Relaxed point defects in Pb2Sb2Te4S (P-3m1)

Each is one defect in a periodic cell, named by the atoms that it adds and removes. Nearby atoms may have rearranged, and its site needn't be the most stable one. Unless it was free, the lattice is the bulk crystal's, which may come from another functional.

One S vacancy (Pb14S6Sb14Te28, charge +2), relaxed in r2SCAN+rVV10:
62
Lattice="8.6612 7.5008 0 -2.1653 11.2512 0 0 0 17.5308" pbc="T T T"
S 2.184 11.242 0.001
S 6.501 11.276 0
S 4.311 14.999 0.001
Pb 2.17 6.243 1.602
Pb 4.347 9.998 1.627
Pb 2.162 13.722 1.624
Pb 6.489 13.759 1.627
Pb -0.004 2.571 1.708
Pb 6.448 6.212 1.712
Pb 0.058 9.952 1.719
Te -0.002 4.949 3.59
Te 4.38 5.036 3.583
Te 2.121 8.775 3.591
Te 6.493 8.756 3.677
Te 0 12.504 3.67
Te 4.333 12.505 3.674
Te 6.497 16.249 3.673
Sb -2.149 11.244 5.587
Sb 6.484 11.243 5.605
Sb 2.189 11.268 5.605
Sb 4.355 14.982 5.626
Sb 2.15 3.717 5.692
Sb 0 7.54 5.696
Sb 4.385 7.481 5.684
Te 0.039 2.486 7.293
Te 2.192 6.247 7.315
Te 6.533 6.253 7.293
Te 0.028 9.996 7.297
Te 4.365 10.003 7.283
Te 2.189 13.734 7.299
Te 6.513 13.753 7.301
Te -0.017 5.006 10.224
Te 4.305 5.021 10.226
Te 2.126 8.754 10.243
Te 6.463 8.76 10.23
Te -0.041 12.502 10.23
Te 4.302 12.507 10.212
Te 6.456 16.266 10.23
Sb 6.493 11.214 11.829
Sb 2.1 11.272 11.846
Sb 4.343 15.032 11.831
Sb 2.138 3.768 11.893
Sb 0.009 7.512 11.923
Sb 4.303 7.484 11.921
Sb 8.64 7.507 11.941
Te -0.002 10.003 13.847
Te -0.002 2.51 13.853
Te 2.161 6.251 13.853
Te 6.493 6.252 13.855
Te 4.373 9.981 13.932
Te 2.115 13.721 13.945
Te 6.495 13.807 13.941
Pb 6.438 8.796 15.802
Pb 0.047 12.54 15.818
Pb 6.489 16.18 15.826
Pb 0.002 4.99 15.901
Pb 4.324 5.028 15.904
Pb 2.144 8.748 15.894
Pb 4.32 12.508 15.924
S 2.19 3.758 17.523
S -0.007 7.482 17.528
S 4.303 7.516 17.526

One Te vacancy (Pb14S7Sb14Te27, charge +2), loosely relaxed in r2SCAN+rVV10:
62
Lattice="8.6612 7.5008 0 -2.1653 11.2512 0 0 0 17.5308" pbc="T T T"
S 2.188 3.727 0.034
S 0.012 7.469 0.024
S 4.358 7.503 0.024
S 8.602 7.485 0.046
S 2.148 11.25 0.038
S 6.504 11.3 0.031
S 4.35 15.002 0.011
Pb 6.529 6.319 1.537
Pb 2.095 13.749 1.534
Pb 6.543 13.699 1.526
Pb 2.129 6.272 1.621
Pb 0.051 10.028 1.622
Pb 4.331 9.952 1.62
Pb 0.013 2.496 1.653
Te 6.479 8.728 3.645
Te 0.04 12.485 3.635
Te 0 5.036 3.652
Te 2.164 8.743 3.696
Te 4.265 4.905 3.809
Te 4.397 12.504 3.767
Te 6.469 16.329 3.797
Sb 6.35 11.316 5.498
Sb 2.327 3.838 5.589
Sb 4.369 7.577 5.648
Sb 6.523 18.553 5.578
Sb 0.053 7.423 5.67
Sb 2.093 11.224 5.651
Sb 4.357 14.994 5.807
Te 2.249 6.251 7.311
Te 6.543 6.26 7.341
Te 0.007 9.948 7.314
Te 4.322 10.034 7.288
Te 6.528 13.691 7.334
Te 2.164 13.761 7.347
Te -0.022 4.966 10.224
Te 2.135 8.759 10.237
Te 6.498 8.782 10.221
Te -0.07 12.528 10.217
Te 4.304 12.508 10.245
Te 6.472 16.25 10.249
Te 4.314 5.015 10.251
Sb 2.151 3.754 11.897
Sb -0.01 7.502 11.88
Sb 4.327 7.52 11.893
Sb 8.649 7.521 11.899
Sb 2.134 11.263 11.882
Sb 6.491 11.262 11.893
Sb 4.32 15.005 11.877
Te 0.005 2.496 13.872
Te 2.178 6.257 13.881
Te 6.491 6.26 13.889
Te 0.007 9.987 13.869
Te 4.314 10.013 13.872
Te 2.162 13.745 13.887
Te 6.498 13.752 13.891
Pb -0.003 5.014 15.821
Pb 4.336 5.009 15.846
Pb 2.166 8.762 15.833
Pb 6.49 8.76 15.822
Pb 0.006 12.511 15.817
Pb 6.484 16.254 15.842
Pb 4.331 12.523 15.851

One Pb vacancy (Pb13S7Sb14Te28, charge -2), loosely relaxed in r2SCAN+rVV10:
62
Lattice="8.6612 7.5008 0 -2.1653 11.2512 0 0 0 17.5308" pbc="T T T"
S 0.003 7.501 0.002
S 4.326 7.514 0.004
S 2.158 11.252 0.006
S 4.335 15.005 0.029
Pb 2.139 6.195 1.673
Pb 6.544 6.277 1.675
Pb -0.027 10.044 1.662
Pb 4.38 9.996 1.658
Pb 6.515 13.698 1.669
Pb 2.13 13.765 1.667
Te 4.337 5.005 3.645
Te 2.161 8.749 3.633
Te -0.071 12.539 3.647
Te 4.328 12.508 3.637
Te 6.497 16.244 3.645
Te 0.015 4.937 3.656
Te 6.542 8.793 3.652
Sb 4.451 7.599 5.536
Sb 2.024 11.285 5.521
Sb 2.18 3.774 5.65
Sb 0.056 7.347 5.551
Sb -2.126 11.233 5.624
Sb 6.478 11.228 5.634
Sb 4.341 14.992 5.638
Te 0.018 2.489 7.285
Te 2.193 6.239 7.292
Te 6.524 6.241 7.281
Te 0.026 10.006 7.267
Te 4.356 9.995 7.272
Te 2.193 13.746 7.285
Te 6.523 13.741 7.288
Te -0.037 5.019 10.231
Te 4.3 5.015 10.238
Te 6.465 8.742 10.234
Te 2.132 8.771 10.23
Te -0.018 12.525 10.234
Te 4.305 12.514 10.241
Te 6.465 16.263 10.241
Sb 2.169 3.752 11.912
Sb -0.012 7.511 11.915
Sb 4.322 7.517 11.911
Sb 8.634 7.505 11.927
Sb 2.141 11.268 11.92
Sb 6.487 11.281 11.903
Sb 4.317 15.012 11.938
Te 6.521 6.282 13.847
Te 6.504 13.716 13.847
Te 0.005 2.501 13.881
Te 2.152 6.253 13.888
Te 0.004 10.018 13.878
Te 4.339 9.995 13.885
Te 2.136 13.769 13.853
Pb 4.297 4.993 15.928
Pb 2.165 8.757 15.901
Pb 4.36 12.5 15.925
Pb 6.486 16.289 15.929
Pb -0.006 4.966 15.968
Pb 6.525 8.785 15.961
Pb -0.046 12.531 15.971
S 2.248 3.797 17.483
S 6.414 11.3 17.485
S 6.501 18.656 17.48

One Sb vacancy (Pb14S7Sb13Te28, charge -3), relaxed in r2SCAN+rVV10:
62
Lattice="8.6612 7.5008 0 -2.1653 11.2512 0 0 0 17.5308" pbc="T T T"
Pb -0.001 2.489 1.715
Pb 2.176 6.242 1.673
Pb 6.505 6.249 1.714
Pb -0.001 10 1.726
Pb 2.102 13.669 1.747
Pb 4.429 9.987 1.766
Pb 6.462 13.832 1.769
Te 0.012 4.989 3.62
Te 4.345 5.008 3.616
Te 2.163 8.736 3.62
Te 6.543 8.739 3.643
Te -0.017 12.473 3.648
Te 4.332 12.495 3.592
Te 6.484 16.282 3.648
Sb 2.078 3.691 5.681
Sb 4.438 7.41 5.686
Sb 0.032 7.617 5.693
Sb 2.114 11.194 5.663
Sb 6.592 11.21 5.669
Sb 4.342 15.087 5.679
Te 0.008 2.481 7.224
Te 0.032 10.017 7.246
Te 2.216 6.246 7.273
Te 6.536 6.224 7.257
Te 4.398 9.973 7.269
Te 2.15 13.703 7.272
Te 6.519 13.789 7.279
Te -0.02 5.036 10.223
Te 4.286 4.998 10.222
Te 2.149 8.745 10.22
Te 6.471 8.746 10.209
Te -0.039 12.513 10.219
Te 4.307 12.506 10.205
Te 6.472 16.272 10.208
Sb 2.161 3.779 11.903
Sb -0.008 7.501 11.896
Sb 4.307 7.514 11.896
Sb 8.649 7.512 11.9
Sb 2.146 11.257 11.894
Sb 6.486 11.262 11.903
Sb 4.316 15.011 11.896
Te -0.019 2.507 13.845
Te 6.499 6.229 13.84
Te 0.016 10.016 13.839
Te 4.344 10.008 13.843
Te 2.174 13.738 13.839
Te 6.488 13.744 13.842
Te 2.165 6.249 13.864
Pb -0.022 5.004 15.929
Pb 4.335 4.995 15.912
Pb 2.161 8.766 15.929
Pb 6.496 8.757 15.908
Pb -0.011 12.506 15.908
Pb 4.323 12.508 15.947
Pb 6.488 16.26 15.912
S 2.148 3.771 17.475
S 0.029 7.509 17.472
S 4.318 7.467 17.47
S -2.15 11.24 17.482
S 6.491 11.202 17.467
S 2.121 11.272 17.469
S 4.373 15.026 17.464

One interstitial S atom (Pb14S8Sb14Te28, charge -2), relaxed in r2SCAN+rVV10:
64
Lattice="8.6612 7.5008 0 -2.1653 11.2512 0 0 0 17.5308" pbc="T T T"
S 8.147 7.24 0.016
S 4.269 7.532 0.001
S -0.007 7.575 0.009
S -0.015 12.351 0.703
Pb 4.444 9.99 1.646
Pb 2.187 13.63 1.579
Pb -0.015 2.358 1.726
Pb 6.308 6.111 1.695
Pb 2.126 6.302 1.675
Pb 6.498 13.718 1.741
Pb -0.14 9.895 1.825
Te -0.002 4.988 3.703
Te 2.196 8.836 3.719
Te 4.311 12.455 3.71
Te 4.16 4.879 3.808
Te 6.49 8.62 3.794
Te 6.344 16.214 3.773
Te -0.09 12.487 4.004
Sb 6.452 11.175 5.639
Sb -0.008 7.444 5.659
Sb 4.298 7.396 5.671
Sb 2.113 11.199 5.746
Sb 4.274 14.967 5.724
Sb 2.144 3.668 5.8
Sb 8.648 7.491 5.78
Te 4.369 9.946 7.316
Te 6.507 13.709 7.314
Te -0.057 2.451 7.412
Te 6.419 6.161 7.405
Te 2.115 6.286 7.386
Te 0.022 9.946 7.38
Te 2.135 13.714 7.438
Te 6.525 16.335 10.142
Te 0.007 5.033 10.173
Te 4.302 5.049 10.175
Te 6.502 8.785 10.211
Te 2.227 8.852 10.168
Te 4.333 12.544 10.175
Te -0.015 12.55 10.229
Sb 0.026 7.558 11.798
Sb 4.357 7.569 11.849
Sb 4.388 15.053 11.808
Sb 0.006 0.046 11.882
Sb 2.21 3.806 11.853
Sb 2.189 11.292 11.866
Sb 6.519 11.321 11.852
Te 6.587 13.847 13.649
Te 2.193 6.311 13.79
Te 6.531 6.301 13.776
Te 0.01 9.995 13.822
Te 4.342 10.038 13.769
Te 2.342 13.855 13.778
Te -0.016 2.558 13.861
Pb 0.142 12.593 15.562
Pb 4.307 5.089 15.843
Pb 4.559 12.498 15.829
Pb 0.047 5.12 15.88
Pb 6.476 8.729 15.868
Pb 2.205 8.802 15.879
Pb 6.399 16.272 15.901
S 2.176 4.17 17.406
S 2.716 11.199 17.355
S 6.624 11.267 17.502
S 4.322 14.966 17.505

One interstitial Te atom (Pb14S7Sb14Te29, charge -2), loosely relaxed in r2SCAN+rVV10:
64
Lattice="8.6612 7.5008 0 -2.1653 11.2512 0 0 0 17.5308" pbc="T T T"
S 4.337 15.043 0.029
S 2.148 3.711 0.07
S 6.431 11.346 0.126
S 4.274 7.282 0.239
Pb 1.545 9.175 0.984
Te -0.959 10.489 1.145
Pb -0.014 2.36 1.629
Pb 6.58 6.316 1.57
Pb 6.569 13.811 1.706
Pb 2.205 13.755 1.75
Pb 2.22 5.956 1.867
Pb 4.575 10.102 1.922
Te -0.045 4.924 3.732
Te 6.543 8.708 3.745
Te 4.44 5.026 3.795
Te 4.323 12.519 3.781
Te 0.085 12.547 3.88
Te 2.2 8.689 3.958
Te 6.484 16.168 3.954
Sb 2.263 3.616 5.691
Sb 0.035 7.424 5.749
Sb 6.52 11.198 5.739
Sb 4.306 7.452 5.815
Sb -2.074 11.185 5.757
Sb 2.2 11.3 5.787
Sb 4.5 15.05 5.783
Te 0.02 2.499 7.357
Te 2.237 6.253 7.448
Te 0.025 9.945 7.398
Te 4.385 10.01 7.427
Te 6.54 13.664 7.431
Te 6.602 6.231 7.455
Te 2.114 13.717 7.47
Te -0.257 12.582 10.131
Te -0.051 5.098 10.213
Te 2.079 8.835 10.174
Te 6.365 8.852 10.199
Te 4.227 12.646 10.225
Te 6.379 16.24 10.225
Te 4.258 5.052 10.253
Sb 4.239 7.542 11.829
Sb 8.475 7.604 11.807
Sb 2.096 11.362 11.772
Sb 1.99 3.677 11.884
Sb -0.12 7.603 11.865
Sb 6.482 11.416 11.866
Sb 4.176 15.117 12.001
Te 4.119 10.248 13.56
Te -0.12 2.45 13.715
Te -0.12 10.098 13.838
Te 6.563 13.875 13.83
Te 2.117 6.218 13.855
Te 6.368 6.37 13.888
Te 2.034 13.765 13.873
Pb 2.085 8.801 15.362
Pb 4.345 12.708 15.815
Pb -0.048 4.864 15.856
Pb 4.305 5.013 15.901
Pb 5.677 8.971 15.998
Pb 6.519 16.455 16.101
Pb -0.115 12.388 16.168
S 7.829 8.034 16.931
S -0.075 7.127 17.383
S 2.389 11.647 17.392

One interstitial Pb atom (Pb15S7Sb14Te28, charge +4), loosely relaxed in r2SCAN+rVV10:
64
Lattice="8.6612 7.5008 0 -2.1653 11.2512 0 0 0 17.5308" pbc="T T T"
S 2.172 3.777 0.002
S 8.627 7.504 0.008
S 2.157 11.245 0.042
S 6.488 11.255 0.017
S 4.356 14.941 0.005
Pb 6.603 13.77 1.433
Pb 2.234 6.203 1.502
Pb 6.512 6.24 1.545
Pb 4.347 9.999 1.473
Pb -0.027 10.078 1.632
Pb 2.128 13.743 1.618
Pb 0.046 2.471 1.651
Te 4.297 5.023 3.647
Te 6.475 8.691 3.631
Te 2.142 8.752 3.639
Te 4.415 12.52 3.648
Te 6.436 16.218 3.63
Te 0.014 4.983 3.67
Te 0.022 12.524 3.702
Sb 2.625 11.016 5.243
Sb 8.505 7.413 5.427
Sb 6.598 11.221 5.511
Sb 2.188 4.003 5.576
Sb -0.089 7.451 5.644
Sb 4.332 7.456 5.617
Sb 4.37 15.085 5.654
Te 4.426 9.974 7.222
Te 0.042 2.492 7.265
Te 6.479 6.342 7.258
Te 2.119 6.367 7.308
Pb 0.55 12.16 7.319
Te 6.469 13.629 7.263
Te -0.622 9.508 7.585
Te 2.293 14.504 7.664
Te -0.017 5.015 10.224
Te 2.139 8.77 10.223
Te 6.469 8.77 10.219
Te 4.302 12.493 10.226
Te 4.313 5.07 10.259
Te 6.381 16.181 10.309
Te -0.031 12.486 10.359
Sb 2.127 3.837 11.923
Sb 0.002 7.496 11.911
Sb 4.336 7.627 11.876
Sb 2.2 11.229 11.924
Sb 6.503 11.281 11.884
Sb 4.27 14.93 11.936
Sb 8.559 7.44 11.962
Te 0.002 2.504 13.853
Te 2.162 6.26 13.87
Te 6.471 6.269 13.871
Te -0.01 10.008 13.862
Te 4.338 9.993 13.857
Te 2.121 13.714 13.9
Te 6.472 13.755 13.864
Pb 0.003 5.004 15.82
Pb 4.338 4.962 15.84
Pb 2.153 8.787 15.847
Pb 6.534 8.759 15.846
Pb -0.011 12.48 15.841
Pb 6.497 16.278 15.827
Pb 4.329 12.539 15.859
S -0.009 7.511 17.508
S 4.297 7.496 17.527

One interstitial Pb atom (Pb15S7Sb14Te28, charge +2), loosely relaxed in r2SCAN+rVV10:
64
Lattice="8.6612 7.5008 0 -2.1653 11.2512 0 0 0 17.5308" pbc="T T T"
S 2.186 3.761 0.01
S -0.007 7.498 0.019
S 4.332 7.494 0.005
Pb 0.01 2.488 1.604
Pb 2.17 6.247 1.644
Pb 6.51 6.239 1.601
Pb 0.002 10 1.608
Pb 4.287 9.984 1.582
Pb 6.524 13.707 1.579
Pb 2.187 13.782 1.587
Te -0.008 4.978 3.595
Te 4.353 5.009 3.599
Te 2.154 8.768 3.602
Te 6.478 8.759 3.584
Te 0.021 12.51 3.592
Te 4.335 12.492 3.591
Te 6.509 16.228 3.584
Sb -2.15 11.239 5.259
Sb 2.272 3.791 5.531
Sb 0 7.383 5.538
Sb 4.263 7.549 5.534
Sb 6.456 11.267 5.543
Sb 4.341 14.915 5.53
Sb 2.251 11.274 5.552
Te 0.049 2.617 7.111
Te 6.417 6.183 7.097
Te 0.118 9.922 7.115
Te 2.197 6.239 7.242
Te 6.519 13.731 7.249
Te 4.358 10 7.262
Te 2.208 13.744 7.256
Pb -2.163 11.25 8.762
Te -0.022 5.027 10.281
Te 4.291 5.011 10.272
Te 2.142 8.755 10.266
Te 4.3 12.516 10.287
Te 6.382 8.833 10.411
Te 0.079 12.573 10.429
Te 6.449 16.142 10.42
Sb 2.155 3.84 11.997
Sb 0.045 7.489 11.989
Sb 4.25 7.48 11.972
Sb 2.232 11.205 11.992
Sb 6.496 11.37 11.99
Sb 4.221 14.961 11.998
Sb 8.644 7.511 12.266
Te -0.011 2.53 13.944
Te 6.477 6.246 13.936
Te 2.165 6.265 13.935
Te 0.021 9.997 13.945
Te 4.342 9.987 13.925
Te 2.144 13.747 13.927
Te 6.506 13.776 13.932
Pb -0.026 5.047 15.946
Pb 4.31 4.969 15.942
Pb 2.208 8.768 15.946
Pb 6.494 8.754 15.918
Pb -0.016 12.515 15.928
Pb 4.325 12.506 15.882
Pb 6.487 16.266 15.925
S 0.002 0.003 17.529
S 2.166 11.261 17.522
S 6.505 11.262 17.508
S 4.313 14.995 17.518

One interstitial Pb atom (Pb15S7Sb14Te28, charge +3, atomic moments summing to 0.6 μB), loosely relaxed in r2SCAN+rVV10:
64
Lattice="8.6612 7.5008 0 -2.1653 11.2512 0 0 0 17.5308" pbc="T T T"
S 2.145 3.753 0.012
S 4.307 7.478 0.015
Pb 6.536 6.253 1.547
Pb 4.378 9.974 1.522
Pb 0.089 10.066 1.536
Pb 6.583 13.785 1.476
Pb 0.018 2.453 1.591
Pb 2.198 6.285 1.592
Pb 2.102 13.79 1.592
Te 6.599 16.279 3.533
Te -0.008 4.917 3.599
Te 4.344 5.019 3.6
Te 6.504 8.682 3.612
Te 2.193 8.818 3.596
Te 0.005 12.5 3.626
Te 4.333 12.488 3.632
Sb 2.434 11.326 5.414
Sb 4.561 15.145 5.419
Sb 2.267 3.824 5.475
Sb 0.09 7.352 5.459
Sb 8.574 7.436 5.483
Sb 6.487 11.239 5.495
Sb 4.321 7.516 5.58
Te 6.557 13.682 7.149
Te 2.513 13.951 7.115
Te 0.015 2.484 7.21
Te 2.203 6.232 7.237
Te 6.466 6.272 7.196
Te 4.366 10.022 7.223
Te -0.532 9.41 7.425
Pb 0.294 12.151 7.962
Te -0.021 5.046 10.234
Te 4.263 5.017 10.245
Te 6.468 8.75 10.246
Te 2.117 8.803 10.233
Te 4.284 12.496 10.255
Te 6.348 16.241 10.3
Te -0.098 12.558 10.744
Sb -0.059 7.559 11.887
Sb 4.292 7.559 11.869
Sb 6.501 11.29 11.88
Sb 4.24 14.962 11.923
Sb 2.148 4.019 12.029
Sb 2.245 11.195 12.046
Sb 8.426 7.422 12.074
Te 6.484 13.761 13.845
Te -0.037 2.505 13.904
Te 6.385 6.223 13.923
Te 2.148 6.348 13.908
Te -0.017 9.992 13.911
Te 4.36 9.99 13.893
Te 2.138 13.759 13.929
Pb -0.034 5.022 15.838
Pb -0.023 12.523 15.832
Pb 6.462 16.256 15.841
Pb 4.261 4.979 15.924
Pb 6.535 8.751 15.89
Pb 2.174 8.85 15.894
Pb 4.342 12.557 15.851
S -0.045 7.494 17.514
S 2.234 11.276 17.529
S 6.522 11.266 17.521
S 4.331 14.969 17.529
S 6.481 18.733 17.5

One interstitial Sb atom (Pb14S7Sb15Te28, charge +5), loosely relaxed in r2SCAN+rVV10:
64
Lattice="8.6612 7.5008 0 -2.1653 11.2512 0 0 0 17.5308" pbc="T T T"
S 2.146 3.788 0.042
S -0.014 7.514 0.003
S 4.291 7.501 0.022
S 8.631 7.522 0.032
S 6.47 11.241 0.047
S 4.338 14.944 0.022
S 2.13 11.25 0.08
Pb 6.576 13.782 1.427
Pb 2.242 6.205 1.51
Pb 6.517 6.279 1.54
Pb 4.301 10.001 1.486
Pb -0.046 2.561 1.611
Pb -0.039 10.037 1.627
Pb 2.166 13.738 1.615
Te 4.297 5.026 3.719
Te -0.02 5.066 3.725
Te 2.117 8.744 3.717
Te 6.436 8.722 3.687
Te -0.069 12.535 3.713
Te 4.432 12.535 3.69
Te 6.379 16.181 3.713
Sb 2.901 10.875 5.329
Sb 8.338 7.358 5.481
Sb 2.144 4.135 5.573
Sb 6.706 11.223 5.596
Sb 4.317 7.402 5.684
Sb 4.319 15.009 5.74
Sb -0.144 7.538 5.76
Sb 0.611 12.162 6.519
Te 0.101 2.418 7.28
Te 6.418 6.249 7.36
Te 2.101 6.401 7.387
Te 4.559 9.917 7.377
Te 6.471 13.672 7.364
Te -0.491 9.755 7.655
Te 2.141 14.298 7.702
Te -0.017 4.983 10.214
Te 4.312 5.017 10.224
Te 2.145 8.767 10.232
Te 6.463 8.792 10.218
Te 4.299 12.487 10.226
Te 6.446 16.214 10.245
Te -0.034 12.485 10.271
Sb 2.133 3.758 11.861
Sb 0.024 7.48 11.882
Sb 4.354 7.611 11.87
Sb 2.166 11.251 11.878
Sb 6.503 11.292 11.884
Sb 4.29 14.939 11.882
Sb 6.488 18.729 11.902
Te 0.008 2.5 13.842
Te -0.014 10.022 13.847
Te 4.327 9.978 13.834
Te 2.16 6.258 13.866
Te 6.473 6.254 13.858
Te 2.153 13.734 13.856
Te 6.47 13.761 13.862
Pb 0.025 5.014 15.784
Pb 4.353 4.991 15.799
Pb 2.164 8.762 15.808
Pb 6.525 8.751 15.786
Pb -0.011 12.495 15.833
Pb 4.326 12.55 15.811
Pb 6.496 16.295 15.805

One interstitial Sb atom (Pb14S7Sb15Te28, charge +3), loosely relaxed in r2SCAN+rVV10:
64
Lattice="8.6612 7.5008 0 -2.1653 11.2512 0 0 0 17.5308" pbc="T T T"
S 2.182 3.76 0.019
S -0.014 7.497 0.033
S 4.33 7.498 0.009
Pb 0.009 2.49 1.613
Pb 6.51 6.237 1.607
Pb 0.002 10.002 1.615
Pb 4.278 9.982 1.582
Pb 6.532 13.702 1.583
Pb 2.186 13.792 1.589
Pb 2.168 6.246 1.665
Te -0.013 4.986 3.632
Te 4.351 5 3.638
Te 2.161 8.774 3.634
Te 6.469 8.764 3.586
Te 0.035 12.525 3.592
Te 6.511 16.214 3.582
Te 4.335 12.493 3.652
Sb -2.142 11.245 5.244
Sb 4.251 7.584 5.549
Sb 2.304 3.791 5.55
Sb -0.02 7.361 5.56
Sb 6.442 11.235 5.568
Sb 2.238 11.305 5.582
Sb 4.377 14.912 5.553
Te 0.065 2.514 7.134
Te 6.502 6.233 7.118
Te 0.034 9.966 7.151
Te 2.203 6.244 7.251
Te 4.334 10.007 7.281
Te 6.524 13.708 7.269
Te 2.224 13.762 7.277
Sb -2.164 11.246 8.769
Te 4.274 4.994 10.248
Te 2.166 8.75 10.244
Te -0.024 5.048 10.259
Te 4.294 12.511 10.276
Te 6.468 8.793 10.375
Te -0.004 12.521 10.407
Te 6.432 16.241 10.398
Sb 4.263 7.451 11.94
Sb 2.119 3.84 11.974
Sb 0.063 7.519 11.961
Sb 2.243 11.169 11.979
Sb 6.517 11.396 11.969
Sb 4.183 14.959 11.98
Sb 8.637 7.507 12.288
Te -0.013 2.543 13.945
Te 6.461 6.231 13.936
Te 2.165 6.264 13.872
Te 0.029 9.993 13.942
Te 4.336 9.981 13.893
Te 2.144 13.755 13.889
Te 6.512 13.772 13.893
Pb 4.312 4.959 15.941
Pb -0.036 5.051 15.945
Pb 2.217 8.772 15.946
Pb 6.493 8.752 15.914
Pb -0.017 12.516 15.927
Pb 4.329 12.508 15.861
Pb 6.487 16.264 15.918
S 0.003 0.002 17.528
S 2.168 11.258 17.516
S 6.512 11.264 17.493
S 4.316 14.997 17.507

S in place of one Sb atom (Pb14S8Sb13Te28, charge +1), loosely relaxed in r2SCAN+rVV10:
63
Lattice="8.6612 7.5008 0 -2.1653 11.2512 0 0 0 17.5308" pbc="T T T"
S 0.001 0.011 0.007
S 2.145 3.738 -0.001
S -0.042 7.515 0.012
Pb -0.029 2.466 1.625
Pb 2.182 6.227 1.621
Pb 6.54 6.212 1.638
Pb -0.001 10.025 1.607
Pb 4.427 9.925 1.684
Pb 2.069 13.686 1.696
Pb 6.523 13.842 1.674
Te 0.013 5.025 3.669
Te 4.333 4.982 3.676
Te 6.531 8.729 3.677
Te 2.199 8.753 3.68
Te -0.041 12.485 3.716
Te 4.313 12.484 3.748
Te 6.52 16.287 3.709
Sb 4.293 7.564 5.542
Sb 2.272 3.729 5.588
Sb -0.025 7.387 5.596
Sb 6.508 11.116 5.596
Sb 2.145 11.334 5.575
Sb 4.465 14.972 5.582
S -2.108 11.086 6.352
Te 0.078 2.371 7.319
Te 2.208 6.254 7.26
Te 6.658 6.262 7.345
Te 4.338 9.995 7.253
Te 6.547 13.695 7.278
Te 2.23 13.773 7.267
Te -0.07 10.012 7.411
Te -0.044 4.966 10.158
Te 4.35 5.069 10.171
Te 2.063 8.813 10.16
Te 6.435 8.786 10.226
Te -0.03 12.541 10.237
Te 4.285 12.526 10.216
Te 6.454 16.259 10.22
Sb -0.025 7.544 11.846
Sb 2.122 3.775 11.871
Sb 4.325 7.508 11.872
Sb 8.634 7.534 11.868
Sb 2.125 11.281 11.867
Sb 6.469 11.276 11.852
Sb 4.316 15.024 11.858
Te 0.028 2.527 13.795
Te 2.158 6.268 13.835
Te 6.46 6.287 13.819
Te -0.004 9.984 13.809
Te 4.326 10.039 13.862
Te 2.163 13.769 13.851
Te 6.475 13.76 13.858
Pb 6.477 8.792 15.839
Pb 0.016 12.524 15.84
Pb 6.468 16.239 15.844
Pb -0.019 5.023 15.854
Pb 4.315 5.013 15.877
Pb 2.176 8.788 15.851
Pb 4.322 12.526 15.905
S 4.363 7.524 17.523
S 2.107 11.229 17.519
S 6.544 11.278 17.528
S 4.339 15.06 17.52

Pb in place of one S atom (Pb15S6Sb14Te28, charge -2), relaxed in r2SCAN+rVV10:
63
Lattice="8.6612 7.5008 0 -2.1653 11.2512 0 0 0 17.5308" pbc="T T T"
S 2.219 11.247 0.022
S 6.45 11.323 0.003
Pb 2.179 6.251 1.645
Pb 0.019 2.525 1.697
Pb 6.457 6.221 1.667
Pb 0.035 9.971 1.674
Pb 4.359 9.999 1.664
Pb 2.16 13.729 1.678
Pb 6.488 13.767 1.665
Te 0.001 5.061 3.732
Te 2.22 8.728 3.744
Te 6.506 8.746 3.699
Te -0.005 12.493 3.709
Te 4.329 12.499 3.658
Te 6.485 16.267 3.701
Te 4.273 4.952 3.76
Sb 2.204 3.751 5.638
Sb 0.006 7.462 5.631
Sb 4.308 7.514 5.65
Sb -2.163 11.237 5.705
Sb 2.147 11.239 5.67
Sb 6.516 11.212 5.669
Sb 4.353 15.002 5.658
Te -0.018 2.484 7.341
Te 6.533 6.208 7.347
Te 2.18 6.251 7.33
Te 0.037 10.019 7.341
Te 4.366 9.987 7.338
Te 2.189 13.743 7.32
Te 6.527 13.737 7.31
Te -0.031 5.019 10.214
Te 4.304 5.014 10.205
Te 6.455 8.737 10.189
Te 2.125 8.767 10.19
Te -0.043 12.547 10.175
Te 4.307 12.503 10.198
Te 6.512 16.272 10.182
Sb 8.653 7.515 11.821
Sb 2.139 3.751 11.86
Sb -0.027 7.54 11.856
Sb 4.343 7.513 11.857
Sb 2.176 11.238 11.874
Sb 6.486 11.291 11.892
Sb 4.289 15 11.887
Te 0.009 2.491 13.823
Te 6.501 6.264 13.816
Te -0.014 10.008 13.826
Te 4.272 10.028 13.777
Te 6.493 13.694 13.792
Te 2.219 13.804 13.764
Te 2.163 6.255 13.867
Pb 4.329 5.023 15.848
Pb 6.457 8.779 15.846
Pb 6.47 16.223 15.835
Pb 0.001 4.983 15.862
Pb 2.132 8.749 15.86
Pb 0.036 12.531 15.857
Pb 4.312 12.502 15.879
S 2.193 3.804 17.528
S 0.044 7.437 17.522
S 4.274 7.511 17.504
Pb 8.659 7.503 17.527
S 4.303 14.953 17.527
